Relaxed structures: P63mc GaN(0001)A on R3m MoS2(0001)

4 cells of GaN(0001)A on 4 of MoS2(0001), with [1-210] along [1-210]; the film is strained by −0.1% and −0.1% in the plane and +0.1% along its normal. The learned potential PET-MAD placed the film on the substrate, for up to three pairs of terminations. DFT then relaxed up to 6 Å on each side of the interface, with the rest of the substrate held and the rest of the film rigid, and the same atoms of each slab alone.

The interface (36 Ga, 16 Mo, 36 N and 32 S atoms), relaxed in r2SCAN+rVV10:
120
Lattice="6.3551 0 0 -3.1776 5.5037 0 0 0 60.48" pbc="T T F"
S 1.587 0.926 7.474
S 4.764 0.926 7.474
S -0.002 3.678 7.474
S 3.175 3.678 7.474
Mo -0.002 0.008 9.028
Mo 3.175 0.008 9.028
Mo -1.591 2.76 9.028
Mo 1.586 2.76 9.028
S 1.587 0.927 10.582
S 4.764 0.927 10.582
S -0.002 3.679 10.582
S 3.176 3.679 10.582
S 0 0 13.617
S 3.178 0 13.617
S -1.589 2.752 13.617
S 1.589 2.752 13.617
Mo 0 1.835 15.171
Mo 3.178 1.835 15.171
Mo -1.589 4.586 15.171
Mo 1.589 4.586 15.171
S 0 0 16.726
S 3.178 0 16.726
S -1.589 2.752 16.726
S 1.589 2.752 16.726
S 0 1.835 19.82
S 3.178 1.835 19.82
S -1.589 4.586 19.82
S 1.589 4.586 19.82
Mo 1.589 0.917 21.374
Mo 4.766 0.917 21.374
Mo 0 3.669 21.374
Mo 3.178 3.669 21.374
S 0 1.835 22.929
S 3.178 1.835 22.929
S -1.589 4.586 22.929
S 1.589 4.586 22.929
S 0.006 0.022 25.955
S -1.57 2.749 25.973
S 1.579 2.747 25.96
S 0.012 5.502 26.016
Mo 0.011 1.832 27.519
Mo 3.175 1.905 27.536
Mo 1.675 4.549 27.536
Mo -1.652 4.566 27.536
S 0.013 5.502 28.897
S 1.622 2.766 29.171
S 4.746 2.769 29.166
S 3.186 5.475 29.177
N 3.185 0.006 30.49
Ga 3.18 3.687 31.621
Ga 1.686 0.879 31.727
Ga 4.677 0.879 31.73
Ga 0.004 3.791 31.732
N 0.004 1.849 32.145
N 3.18 1.9 32.408
N -1.628 4.578 32.41
N 1.635 4.578 32.413
Ga 0.003 1.851 34.241
Ga 3.181 1.871 34.334
Ga -1.602 4.593 34.335
Ga 1.609 4.593 34.337
N 1.58 0.941 34.924
N 4.781 0.941 34.924
N 0.003 3.672 34.925
N 3.181 3.686 34.981
Ga 1.593 0.934 36.895
Ga 4.77 0.934 36.895
Ga 0.004 3.686 36.895
Ga 3.181 3.686 36.895
N 0.004 1.851 37.538
N 3.181 1.851 37.538
N -1.585 4.603 37.538
N 1.593 4.603 37.538
Ga 0.004 1.851 39.489
Ga 3.181 1.851 39.489
Ga -1.585 4.603 39.489
Ga 1.593 4.603 39.489
N 1.593 0.934 40.133
N 4.77 0.934 40.133
N 0.004 3.686 40.133
N 3.181 3.686 40.133
Ga 1.593 0.934 42.084
Ga 4.77 0.934 42.084
Ga 0.004 3.686 42.084
Ga 3.181 3.686 42.084
N 0.004 1.851 42.728
N 3.181 1.851 42.728
N -1.585 4.603 42.728
N 1.593 4.603 42.728
Ga 0.004 1.851 44.679
Ga 3.181 1.851 44.679
Ga -1.585 4.603 44.679
Ga 1.593 4.603 44.679
N 1.593 0.934 45.323
N 4.77 0.934 45.323
N 0.004 3.686 45.323
N 3.181 3.686 45.323
Ga 1.593 0.934 47.274
Ga 4.77 0.934 47.274
Ga 0.004 3.686 47.274
Ga 3.181 3.686 47.274
N 0.004 1.851 47.917
N 3.181 1.851 47.917
N -1.585 4.603 47.917
N 1.593 4.603 47.917
Ga 0.004 1.852 49.867
Ga 3.181 1.879 49.866
Ga -1.607 4.592 49.866
Ga 1.615 4.592 49.865
N 1.582 0.942 50.503
N 4.782 0.942 50.502
N 0.004 3.674 50.502
N 3.181 3.688 50.478
Ga 1.809 0.81 52.434
Ga 4.557 0.811 52.435
Ga 0.006 3.933 52.434
Ga 3.182 3.688 52.496
N 3.182 1.884 53.045
N -1.61 4.587 53.042
N 1.621 4.588 53.044

The strained slab of P63mc GaN(0001)A alone (36 Ga and 36 N atoms), relaxed in r2SCAN+rVV10:
72
Lattice="6.3551 0 0 -3.1776 5.5037 0 0 0 35.84" pbc="T T F"
N 3.191 0.021 6.604
Ga 1.773 0.839 7.715
Ga 4.609 0.84 7.716
Ga 0.013 3.887 7.715
N 0.014 1.856 8.145
Ga 3.19 3.69 8.33
N 3.19 1.878 8.612
N -1.595 4.597 8.612
N 1.62 4.597 8.612
Ga 0.013 1.856 10.286
Ga 3.19 1.839 10.535
Ga -1.561 4.617 10.535
Ga 1.586 4.617 10.535
N 1.571 0.957 11.101
N 4.809 0.957 11.101
N 0.013 3.656 11.101
N 3.19 3.691 11.144
Ga 1.601 0.94 13.063
Ga 4.779 0.94 13.063
Ga 0.013 3.692 13.063
Ga 3.19 3.692 13.063
N 0.013 1.857 13.707
N 3.19 1.857 13.707
N -1.576 4.609 13.707
N 1.601 4.609 13.707
Ga 0.013 1.857 15.658
Ga 3.19 1.857 15.658
Ga -1.576 4.609 15.658
Ga 1.601 4.609 15.658
N 1.601 0.94 16.302
N 4.779 0.94 16.302
N 0.013 3.692 16.302
N 3.19 3.692 16.302
Ga 1.601 0.94 18.253
Ga 4.779 0.94 18.253
Ga 0.013 3.692 18.253
Ga 3.19 3.692 18.253
N 0.013 1.857 18.897
N 3.19 1.857 18.897
N -1.576 4.609 18.897
N 1.601 4.609 18.897
Ga 0.013 1.857 20.848
Ga 3.19 1.857 20.848
Ga -1.576 4.609 20.848
Ga 1.601 4.609 20.848
N 1.601 0.94 21.492
N 4.779 0.94 21.492
N 0.013 3.692 21.492
N 3.19 3.692 21.492
Ga 1.601 0.94 23.443
Ga 4.779 0.94 23.443
Ga 0.013 3.692 23.443
Ga 3.19 3.692 23.443
N 0.013 1.857 24.087
N 3.19 1.857 24.087
N -1.576 4.609 24.087
N 1.601 4.609 24.087
Ga 0.013 1.859 26.036
Ga 3.19 1.885 26.035
Ga -1.598 4.598 26.035
Ga 1.624 4.598 26.034
N 3.19 3.694 26.647
N 1.591 0.948 26.672
N 4.791 0.948 26.671
N 0.013 3.68 26.671
Ga 1.818 0.816 28.603
Ga 4.566 0.818 28.604
Ga 0.015 3.939 28.603
Ga 3.191 3.694 28.665
N 3.191 1.89 29.214
N -1.601 4.593 29.211
N 1.63 4.594 29.213

The interface (36 Ga, 16 Mo, 36 N and 32 S atoms), relaxed in r2SCAN+rVV10:
120
Lattice="6.3551 0 0 -3.1776 5.5037 0 0 0 60.48" pbc="T T F"
S 1.587 0.926 6.613
S 4.764 0.926 6.613
S -0.002 3.678 6.613
S 3.175 3.678 6.613
Mo -0.002 0.008 8.168
Mo 3.175 0.008 8.168
Mo -1.591 2.76 8.168
Mo 1.586 2.76 8.168
S 1.587 0.927 9.722
S 4.764 0.927 9.722
S -0.002 3.679 9.722
S 3.176 3.679 9.722
S 0 0 12.757
S 3.178 0 12.757
S -1.589 2.752 12.757
S 1.589 2.752 12.757
Mo 0 1.835 14.311
Mo 3.178 1.835 14.311
Mo -1.589 4.586 14.311
Mo 1.589 4.586 14.311
S 0 0 15.866
S 3.178 0 15.866
S -1.589 2.752 15.866
S 1.589 2.752 15.866
S 0 1.835 18.959
S 3.178 1.835 18.959
S -1.589 4.586 18.959
S 1.589 4.586 18.959
Mo 1.589 0.917 20.513
Mo 4.766 0.917 20.513
Mo 0 3.669 20.513
Mo 3.178 3.669 20.513
S 0 1.835 22.069
S 3.178 1.835 22.069
S -1.589 4.586 22.069
S 1.589 4.586 22.069
S 1.601 0.897 25.133
S 4.777 0.898 25.112
S 0.012 3.649 25.133
S 3.19 3.649 25.133
Mo 1.601 2.732 26.683
Mo 4.779 2.706 26.68
Mo 0.035 5.496 26.68
Mo 3.167 5.497 26.68
S 1.601 0.89 28.211
S 0.007 3.652 28.212
S 3.195 3.652 28.211
S 4.777 0.898 28.267
Ga 1.605 0.928 30.818
Ga 0.046 3.623 30.816
Ga 3.16 3.621 30.818
N 0.019 1.809 31.185
N 3.19 1.808 31.184
N -1.574 4.559 31.187
N 1.604 4.554 31.185
Ga -0.012 1.79 33.117
Ga 3.221 1.79 33.116
Ga 1.604 4.59 33.118
Ga -1.573 4.558 33.219
N 1.604 0.893 33.781
N 4.782 0.888 33.805
N 0.019 3.638 33.781
N 3.189 3.638 33.781
Ga 1.604 0.889 35.737
Ga 4.782 0.889 35.737
Ga 0.016 3.641 35.737
Ga 3.193 3.641 35.737
N 0.016 1.806 36.381
N 3.193 1.806 36.381
N -1.573 4.558 36.381
N 1.604 4.558 36.381
Ga 0.016 1.806 38.332
Ga 3.193 1.806 38.332
Ga -1.573 4.558 38.332
Ga 1.604 4.558 38.332
N 1.604 0.889 38.976
N 4.782 0.889 38.976
N 0.016 3.641 38.976
N 3.193 3.641 38.976
Ga 1.604 0.889 40.927
Ga 4.782 0.889 40.927
Ga 0.016 3.641 40.927
Ga 3.193 3.641 40.927
N 0.016 1.806 41.571
N 3.193 1.806 41.571
N -1.573 4.558 41.571
N 1.604 4.558 41.571
Ga 0.016 1.806 43.522
Ga 3.193 1.806 43.522
Ga -1.573 4.558 43.522
Ga 1.604 4.558 43.522
N 1.604 0.889 44.166
N 4.782 0.889 44.166
N 0.016 3.641 44.166
N 3.193 3.641 44.166
Ga 1.604 0.889 46.117
Ga 4.782 0.889 46.117
Ga 0.016 3.641 46.117
Ga 3.193 3.641 46.117
N 0.016 1.806 46.76
N 3.193 1.806 46.76
N -1.573 4.558 46.76
N 1.604 4.558 46.76
Ga 0.019 1.805 48.743
Ga 3.19 1.805 48.743
Ga -1.572 4.563 48.743
Ga 1.605 4.559 48.719
N 1.605 0.89 49.315
N 4.782 0.879 49.318
N 0.025 3.646 49.319
N 3.186 3.646 49.318
Ga 4.782 0.918 51.326
Ga -0.009 3.625 51.328
Ga 3.22 3.624 51.326
Ga 1.605 0.887 51.378
N 0.018 1.803 51.775
N 3.192 1.802 51.776
N -1.573 4.557 51.776
N 1.607 4.557 51.92
Ga 1.615 4.574 53.852

The strained slab of P63mc GaN(0001)A alone (36 Ga and 36 N atoms), relaxed in r2SCAN+rVV10:
72
Lattice="6.3551 0 0 -3.1776 5.5037 0 0 0 36" pbc="T T F"
Ga 1.607 0.941 6.529
Ga 0.062 3.611 6.528
Ga 3.147 3.608 6.529
N 0 1.793 6.799
N 3.214 1.791 6.799
N -1.573 4.555 6.792
N 1.605 4.574 6.799
Ga -0.016 1.783 8.742
Ga 3.229 1.783 8.74
Ga 1.606 4.594 8.742
Ga -1.572 4.555 8.862
N 1.606 0.891 9.407
N 4.784 0.886 9.438
N 0.022 3.635 9.407
N 3.19 3.635 9.407
Ga 1.606 0.887 11.369
Ga 4.784 0.887 11.369
Ga 0.017 3.638 11.369
Ga 3.195 3.638 11.369
N 0.018 1.804 12.013
N 3.195 1.804 12.013
N -1.571 4.556 12.013
N 1.606 4.556 12.013
Ga 0.017 1.804 13.964
Ga 3.195 1.804 13.964
Ga -1.571 4.556 13.964
Ga 1.606 4.556 13.964
N 1.606 0.886 14.607
N 4.784 0.886 14.607
N 0.017 3.638 14.607
N 3.195 3.638 14.607
Ga 1.606 0.887 16.558
Ga 4.784 0.887 16.558
Ga 0.017 3.638 16.558
Ga 3.195 3.638 16.558
N 0.018 1.804 17.202
N 3.195 1.804 17.202
N -1.571 4.556 17.202
N 1.606 4.556 17.202
Ga 0.017 1.804 19.153
Ga 3.195 1.804 19.153
Ga -1.571 4.556 19.153
Ga 1.606 4.556 19.153
N 1.606 0.886 19.797
N 4.784 0.886 19.797
N 0.017 3.638 19.797
N 3.195 3.638 19.797
Ga 1.606 0.887 21.748
Ga 4.784 0.887 21.748
Ga 0.017 3.638 21.748
Ga 3.195 3.638 21.748
N 0.018 1.804 22.392
N 3.195 1.804 22.392
N -1.571 4.556 22.392
N 1.606 4.556 22.392
Ga 0.021 1.803 24.374
Ga 3.192 1.803 24.374
Ga -1.57 4.561 24.374
Ga 1.607 4.556 24.35
N 1.607 0.888 24.946
N 4.784 0.877 24.95
N 3.188 3.644 24.95
N 0.026 3.644 24.95
Ga 1.607 0.885 27.009
Ga 4.784 0.916 26.957
Ga -0.007 3.623 26.959
Ga 3.222 3.622 26.957
N 0.02 1.801 27.406
N 3.194 1.8 27.407
N -1.571 4.555 27.407
N 1.609 4.555 27.552
Ga 1.617 4.572 29.484
